Relaxed surfaces of SnGe6 (R-3)

Miller indices refer to the conventional cell with roughly a = 10.8 Å, c = 10.0 Å. A slab's termination, or an adsorbate's site, needn't be the most stable one. Unless it was free, the lattice is the bulk crystal's, which may come from another functional.

A (2-1-13) slab (48 Ge and 8 Sn atoms), relaxed in r2SCAN+rVV10:
56
Lattice="7.0806 0 0 1.1838 16.8166 0 0 0 25.0484" pbc="T T F"
Ge 1.899 12.558 7.087
Ge 3.981 16.317 7.092
Ge 6.941 9.178 7.518
Ge 2.072 14.955 7.805
Ge 4.523 5.416 7.926
Sn 1.877 2.144 7.958
Ge 6.935 11.597 8.085
Sn 4.642 8.06 8.326
Ge 2.33 4.698 8.825
Ge 7.44 16.101 9.113
Ge 6.719 1.643 9.186
Ge 5.084 15.289 9.165
Ge 2.942 11.876 9.283
Ge 5.23 12.797 9.36
Ge 0.654 8.594 9.841
Ge 2.979 9.445 9.822
Ge 0.734 6.085 10.175
Ge 5.468 5.333 10.262
Sn 2.888 2.07 10.699
Ge 5.402 2.917 10.755
Ge 1.686 15.633 11.198
Ge 4.079 16.276 11.169
Sn 1.743 13.009 11.321
Ge 6.354 12.165 11.493
Ge 6.543 9.686 11.759
Ge 4.207 8.853 11.907
Ge 4.208 6.379 12.129
Ge 1.882 5.546 12.287
Ge 1.67 3.148 12.761
Ge 6.424 2.315 12.92
Ge 7.609 16.657 13.142
Ge 5.272 15.825 13.29
Ge 5.462 13.345 13.556
Sn 2.992 12.501 13.727
Ge 0.656 9.234 13.879
Ge 3.049 9.878 13.851
Ge 5.23 5.777 14.293
Sn 0.663 6.624 14.35
Ge 5.164 3.361 14.786
Ge 2.818 2.609 14.873
Ge 2.897 0.1 15.208
Ge 1.756 16.065 15.226
Ge 6.586 12.713 15.688
Ge 1.794 13.635 15.765
Ge 3.913 7.051 15.862
Ge 4.375 9.409 15.935
Ge 6.732 10.221 15.883
Ge 1.222 3.996 16.223
Sn 5.99 0.634 16.722
Ge 4.881 13.913 16.963
Ge 6.109 3.277 17.122
Sn 1.674 6.55 17.09
Ge 2.663 10.556 17.244
Ge 4.875 16.333 17.53
Ge 0.754 9.193 17.957
Ge 2.836 12.952 17.961

A (3-1-24) slab (60 Ge and 10 Sn atoms), relaxed in r2SCAN+rVV10:
70
Lattice="7.0806 0 0 2.3676 23.3673 0 0 0 22.7434" pbc="T T F"
Ge 7.617 9.393 6.603
Ge 2.704 12.828 6.848
Ge 4.458 16.33 6.844
Ge 3.093 20.003 7.025
Ge 3.379 0.212 7.14
Ge 5.146 6.319 7.119
Sn 6.925 17.209 7.321
Ge 2.498 10.494 7.615
Ge 4.729 13.982 7.649
Ge 3.115 2.622 7.676
Ge 7.339 7.25 7.788
Ge 7.842 19.6 7.772
Sn 3.336 22.549 7.758
Ge 5.058 3.992 7.918
Sn 6.486 10.411 8.84
Ge 6.489 13.07 9.068
Ge 1.86 13.632 9.076
Ge 4.017 9.504 9.21
Sn 1.816 16.303 9.182
Ge 4.104 7.038 9.292
Ge 4.338 17.259 9.258
Ge 6.587 2.795 9.354
Ge 1.77 3.709 9.366
Ge 1.784 6.175 9.37
Ge 4.105 19.748 9.369
Ge 6.477 0.358 9.527
Ge 6.428 20.606 9.465
Ge 6.461 23.085 9.509
Ge 2.978 12.922 11.182
Ge 5.313 13.783 11.16
Sn 7.689 9.617 11.277
Ge 3.091 10.466 11.28
Ge 5.332 16.27 11.303
Ge 5.292 6.361 11.351
Ge 7.686 6.997 11.392
Ge 7.66 17.127 11.388
Ge 7.685 19.598 11.355
Ge 2.932 20.456 11.441
Ge 2.806 2.892 11.463
Sn 5.288 3.741 11.466
Ge 2.919 0.436 11.562
Ge 2.951 22.943 11.583
Ge 6.5 13 13.217
Ge 1.803 13.64 13.234
Ge 1.836 16.12 13.279
Ge 4.112 7.183 13.374
Ge 4.127 9.649 13.378
Ge 6.39 10.564 13.39
Ge 4.159 16.978 13.375
Ge 1.88 3.854 13.533
Ge 1.792 6.32 13.451
Ge 3.926 19.466 13.485
Sn 6.448 20.423 13.561
Ge 6.489 0.288 13.676
Ge 6.404 23.094 13.667
Sn 6.492 2.947 13.904
Ge 7.92 9.367 14.826
Ge 5.638 6.109 14.955
Sn 4.928 14.177 14.986
Ge 7.503 17.126 14.971
Ge 3.399 2.864 15.128
Ge 2.781 10.737 15.067
Ge 3.536 22.744 15.094
Sn 8.42 19.517 15.422
Ge 0.751 7.04 15.624
Ge 2.517 13.146 15.603
Ge 5.172 16.722 15.719
Ge 3.193 0.53 15.895
Ge 3.806 20.396 15.899
Ge 5.36 3.965 16.14
